Relaxed surfaces of SeCuLi (F-43m)

Miller indices refer to the conventional cell with roughly a = 5.8 Å. A slab's termination, or an adsorbate's site, needn't be the most stable one. Unless it was free, the lattice is the bulk crystal's, which may come from another functional.

A (111) slab (5 Cu, 5 Li and 5 Se atoms), relaxed in r2SCAN with the first 5 atoms held:
15
Lattice="4.1041 0 0 -2.0521 3.5543 0 0 0 29.2196" pbc="T T F"
Li 2.052 1.185 12.097
Cu 0 2.37 13.772
Se 2.052 1.185 14.61
Li 0 0 15.448
Cu 2.052 1.185 17.123
Cu 2.052 1.185 7.678
Se 0 0 7.813
Li 0 2.37 8.812
Cu 0 0 10.33
Se 0 2.37 11.268
Se 0 0 17.956
Li 0 2.37 18.823
Cu 0 0 20.444
Se 0 2.37 21.338
Li 2.052 1.185 21.97

A (110) slab (8 Cu, 8 Li and 8 Se atoms), relaxed in r2SCAN:
24
Lattice="4.1041 0 0 0 5.8041 0 0 0 28.5045" pbc="T T F"
Se 0 0.042 6.995
Li 2.052 4.321 6.991
Cu 2.052 1.068 7.627
Cu 0 4.48 9.028
Se 2.052 2.958 9.114
Li 0 1.507 9.158
Se 0 0.021 11.181
Cu 2.052 1.471 11.167
Li 2.052 4.378 11.177
Li 0 1.473 13.228
Se 2.052 2.923 13.222
Cu 0 4.376 13.226
Se 0 0.021 15.282
Cu 2.052 1.474 15.278
Li 2.052 4.375 15.276
Li 0 1.476 17.328
Se 2.052 2.923 17.324
Cu 0 4.373 17.338
Li 2.052 4.409 19.346
Se 0 0.056 19.39
Cu 2.052 1.578 19.476
Cu 0 3.97 20.878
Li 0 1.419 21.514
Se 2.052 2.944 21.509

A (331) slab (10 Cu, 10 Li and 10 Se atoms), relaxed in r2SCAN with the first 12 atoms held:
30
Lattice="4.1041 0 0 2.0521 8.9448 0 0 0 26.7898" pbc="T T F"
Cu 2.052 2.354 11.065
Se 4.104 0.942 11.398
Li 4.104 8.474 11.73
Cu 4.104 5.649 12.396
Se 2.052 4.237 12.729
Li 4.104 2.825 13.062
Cu 0 0 13.728
Se 4.104 7.532 14.061
Li 2.052 6.12 14.394
Cu 2.052 3.295 15.059
Se 4.104 1.883 15.392
Li 2.052 0.471 15.725
Se 2.052 8.925 7.318
Li 4.104 7.463 7.649
Cu 2.052 1.142 7.662
Se 2.052 3.318 8.688
Cu 4.104 4.451 9.03
Li 4.104 1.824 9.08
Cu 2.052 8.073 9.606
Se 4.104 6.614 10.047
Li 2.052 5.242 10.462
Cu 4.104 6.632 16.401
Se 2.052 5.209 16.727
Li 4.104 3.767 17.025
Cu 4.104 1.04 17.786
Se 4.104 8.484 18.068
Li 2.052 7.137 18.335
Cu 2.052 3.751 18.631
Se 4.104 2.864 19.453
Li 2.052 1.393 19.702

A (100) slab (10 Cu, 10 Li and 10 Se atoms), relaxed in r2SCAN with the first 14 atoms held:
30
Lattice="4.1041 0 0 0 8.2083 0 0 0 28.6503" pbc="T T F"
Se 2.052 2.052 11.423
Se 2.052 6.156 11.423
Li 2.052 0 12.874
Cu 0 2.052 12.874
Li 2.052 4.104 12.874
Cu 0 6.156 12.874
Se 0 0 14.325
Se 0 4.104 14.325
Cu 2.052 0 15.776
Li 0 2.052 15.776
Cu 2.052 4.104 15.776
Li 0 6.156 15.776
Se 2.052 2.052 17.227
Se 2.052 6.156 17.227
Se 0 0.212 8.3
Se 0 3.891 8.3
Cu 0 6.156 8.31
Li 2.052 2.052 8.67
Cu 2.052 4.876 9.181
Cu 2.052 7.436 9.179
Li 0 0.213 10.803
Li 0 3.89 10.803
Li 2.052 0.041 18.486
Cu 0 2.031 18.733
Li 2.052 4.162 18.712
Cu 0 6.075 19.069
Se 0 3.937 20.238
Se 0 8.196 20.306
Cu 2.052 6.974 20.446
Li 2.052 2.465 20.794

A (100) slab (20 Cu, 20 Li and 20 Se atoms), relaxed in r2SCAN with the first 28 atoms held:
60
Lattice="8.2083 0 0 4.1041 8.2083 0 0 0 28.6503" pbc="T T F"
Se 2.052 2.052 11.423
Se 6.156 2.052 11.423
Se 6.156 6.156 11.423
Se 10.26 6.156 11.423
Li 2.052 0 12.874
Li 6.156 0 12.874
Cu 4.104 2.052 12.874
Cu 8.208 2.052 12.874
Li 2.052 4.104 12.874
Li 6.156 4.104 12.874
Cu 4.104 6.156 12.874
Cu 8.208 6.156 12.874
Se 0 0 14.325
Se 4.104 0 14.325
Se 4.104 4.104 14.325
Se 8.208 4.104 14.325
Cu 2.052 0 15.776
Cu 6.156 0 15.776
Li 4.104 2.052 15.776
Li 8.208 2.052 15.776
Cu 2.052 4.104 15.776
Cu 6.156 4.104 15.776
Li 4.104 6.156 15.776
Li 8.208 6.156 15.776
Se 2.052 2.052 17.227
Se 6.156 2.052 17.227
Se 6.156 6.156 17.227
Se 10.26 6.156 17.227
Se 4.104 0.212 8.303
Se 8.208 0.212 8.303
Se 4.104 3.89 8.296
Se 8.208 3.89 8.296
Cu 4.104 6.155 8.308
Cu 8.208 6.155 8.308
Li 2.052 2.052 8.667
Li 6.156 2.052 8.667
Cu 6.156 4.875 9.177
Cu 10.26 4.875 9.177
Cu 6.156 7.435 9.181
Cu 10.26 7.435 9.181
Li 4.104 0.208 10.807
Li 8.208 0.208 10.807
Li 4.104 3.891 10.799
Li 8.208 3.891 10.799
Li 4.104 4.544 17.886
Li 8.208 4.544 17.886
Cu 4.104 1.72 18.469
Cu 8.208 1.72 18.469
Li 6.156 8.091 19.033
Li 10.26 8.091 19.033
Cu 6.156 5.222 19.537
Cu 10.26 5.222 19.537
Se 4.104 4.255 20.398
Se 8.208 4.255 20.398
Cu 4.104 6.539 20.377
Cu 8.208 6.539 20.377
Se 4.104 0.59 20.528
Se 8.208 0.59 20.528
Li 2.052 2.323 20.653
Li 6.156 2.323 20.653
